Relaxed structures from a DFT study of gaseous Ag(O2CH); name: (formato)silver

They can include metastable forms and fragments. An ion may have rearranged or come apart. Learned potentials proposed many of the starting structures.

The neutral form of Ag(O2CH) (1 Ag, 1 C, 1 H and 2 O atoms, singlet), relaxed in ωB97X-D3(BJ):
5
pbc="F F F"
Ag 0.526 1.022 -1.716
O 0.093 -0.94 -0.593
C -0.136 -0.263 0.442
O -0.067 0.99 0.509
H -0.417 -0.809 1.357

The cation of Ag(O2CH) (1 Ag, 1 C, 1 H and 2 O atoms, charge +1, doublet), relaxed in ωB97X-D3(BJ):
5
pbc="F F F"
Ag 0.587 1.092 -1.836
O 0.084 -0.854 -0.578
C -0.17 -0.316 0.531
O -0.042 0.933 0.445
H -0.459 -0.855 1.437

The anion of Ag(O2CH) (1 Ag, 1 C, 1 H and 2 O atoms, charge -1, doublet), relaxed in ωB97X-D3(BJ):
5
pbc="F F F"
Ag 0.602 1.112 -1.896
O 0.069 -0.967 -0.549
C -0.15 -0.276 0.472
O -0.074 0.968 0.579
H -0.447 -0.836 1.393
